Relaxed structures: Pn-3m SiC2N4(100) on P42/mnm SnO2(110)

1 cell of SiC2N4(100) on 2 of SnO2(110), with [001] along [001]; the film is strained by +1.2% and −3.5% in the plane and −0.9% along its normal. The learned potential PET-MAD placed the film on the substrate, for up to three pairs of terminations. DFT then relaxed up to 6 Å on each side of the interface, with the rest of the substrate held and the rest of the film rigid, and the same atoms of each slab alone.

The interface (12 C, 24 N, 48 O, 6 Si and 24 Sn atoms), relaxed in r2SCAN+rVV10:
114
Lattice="6.4097 0 0 0 6.7203 0 0 0 51.84" pbc="T T F"
O 3.204 0 6.804
O 6.409 0 6.804
O 1.602 2.111 7.977
O 4.807 2.111 7.977
O 1.602 4.6 7.974
O 4.806 4.6 7.974
Sn 1.602 6.716 7.969
Sn 4.807 6.716 7.969
Sn 3.204 3.356 8.239
Sn 6.409 3.356 8.239
O 0.001 6.716 9.416
O 3.206 6.716 9.416
O -0.001 3.359 10.232
O 3.204 3.359 10.232
O 1.603 1.313 11.51
O 4.807 1.313 11.51
O 1.602 5.403 11.511
O 4.807 5.403 11.511
Sn 0 6.718 11.463
Sn 3.205 6.718 11.463
Sn 1.602 3.358 11.552
Sn 4.807 3.358 11.552
O 0 3.36 12.809
O 3.205 3.36 12.809
O 0 0 13.557
O 3.205 0 13.557
Sn 1.602 0 14.863
Sn 4.807 0 14.863
O 1.602 2.054 14.863
O 4.807 2.054 14.863
Sn 0 3.36 14.863
Sn 3.205 3.36 14.863
O 1.602 4.666 14.863
O 4.807 4.666 14.863
O 0 0 16.169
O 3.205 0 16.169
O 0 3.36 16.917
O 3.205 3.36 16.917
Sn 0 0 18.223
Sn 3.205 0 18.223
O 1.602 1.306 18.223
O 4.807 1.306 18.223
Sn 1.602 3.36 18.223
Sn 4.807 3.36 18.223
O 1.602 5.414 18.223
O 4.807 5.414 18.223
O 0 3.36 19.529
O 3.205 3.36 19.529
O 0 0 20.277
O 3.205 0 20.277
O 1.594 2.048 21.592
O 4.814 2.052 21.608
Sn 0.004 3.365 21.605
Sn 3.2 3.361 21.575
O 1.597 4.666 21.552
O 4.811 4.665 21.581
Sn 1.616 6.715 21.558
Sn 4.791 6.718 21.573
O 0.009 6.681 22.819
O 3.19 6.695 22.933
O 3.176 3.412 23.594
O 0.023 3.422 23.699
Sn 6.405 0.018 24.79
O 4.852 1.313 24.843
Sn 4.763 3.384 24.932
Sn 3.197 0.019 25.04
O 1.543 1.304 24.972
Sn 1.64 3.375 25.029
O 4.859 5.454 25.023
O 1.544 5.454 25.093
O 3.236 3.356 26.203
O 6.367 3.288 26.335
N 3.309 0.208 27.099
C 4.261 0.831 27.509
Si 6.111 2.845 27.912
N 5.263 1.378 27.958
N 1.21 2.613 28.628
N 5.321 4.129 28.645
C 4.588 4.787 29.334
C 1.749 1.808 29.357
N 3.864 5.458 30.017
N 2.329 1.071 30.102
Si 3.125 6.606 30.982
N 4.34 0.67 31.88
N 1.955 5.809 31.917
C 4.739 1.568 32.583
C 1.538 4.918 32.616
N 5.13 2.464 33.305
N 1.113 4.022 33.302
Si 6.329 3.241 34.238
N 0.701 2.036 35.145
N 5.562 4.453 35.156
C 1.536 1.564 35.874
C 4.731 4.928 35.893
N 2.356 1.085 36.618
N 3.887 5.383 36.637
Si 3.126 6.6 37.549
N 4.34 0.67 38.456
N 1.955 5.809 38.494
C 4.739 1.568 39.159
C 1.538 4.918 39.193
N 5.13 2.464 39.881
N 1.113 4.022 39.878
Si 6.316 3.258 40.767
N 5.535 4.453 41.691
N 0.676 2.144 41.78
C 1.205 1.18 42.234
C 4.559 4.677 42.352
N 1.821 0.209 42.621
N 3.599 4.919 43.045
Si 2.091 5.509 43.387
N 1.051 4.731 44.344
C 1.295 3.492 44.703
N 1.455 2.373 45.013

The strained slab of Pn-3m SiC2N4(100) alone (12 C, 24 N and 6 Si atoms), relaxed in r2SCAN+rVV10:
42
Lattice="6.4097 0 0 0 6.7203 0 0 0 32" pbc="T T F"
N 2.094 1.141 6.979
C 3.217 1.115 7.302
N 4.451 1.017 7.72
Si 5.228 2.178 8.502
N 4.651 3.71 8.74
N 0.199 1.918 9.355
C 4.249 4.612 9.438
C 1.241 1.459 9.749
N 3.861 5.518 10.113
N 2.286 1.104 10.228
Si 3.084 6.623 11.106
N 4.304 0.677 11.998
N 1.919 5.815 12.036
C 4.703 1.575 12.701
C 1.502 4.925 12.735
N 5.094 2.47 13.423
N 1.077 4.029 13.42
Si 6.293 3.247 14.356
N 0.665 2.043 15.264
N 5.527 4.46 15.274
C 1.5 1.57 15.993
C 4.696 4.934 16.011
N 2.32 1.092 16.736
N 3.851 5.39 16.755
Si 3.09 6.607 17.667
N 4.304 0.677 18.574
N 1.919 5.815 18.612
C 4.703 1.575 19.277
C 1.502 4.925 19.311
N 5.094 2.47 19.999
N 1.077 4.029 19.997
Si 6.28 3.265 20.886
N 5.499 4.459 21.81
N 0.64 2.151 21.898
C 1.169 1.187 22.352
C 4.524 4.684 22.47
N 1.785 0.216 22.739
N 3.563 4.925 23.163
Si 2.056 5.516 23.505
N 1.015 4.738 24.462
C 1.259 3.499 24.821
N 1.419 2.38 25.131
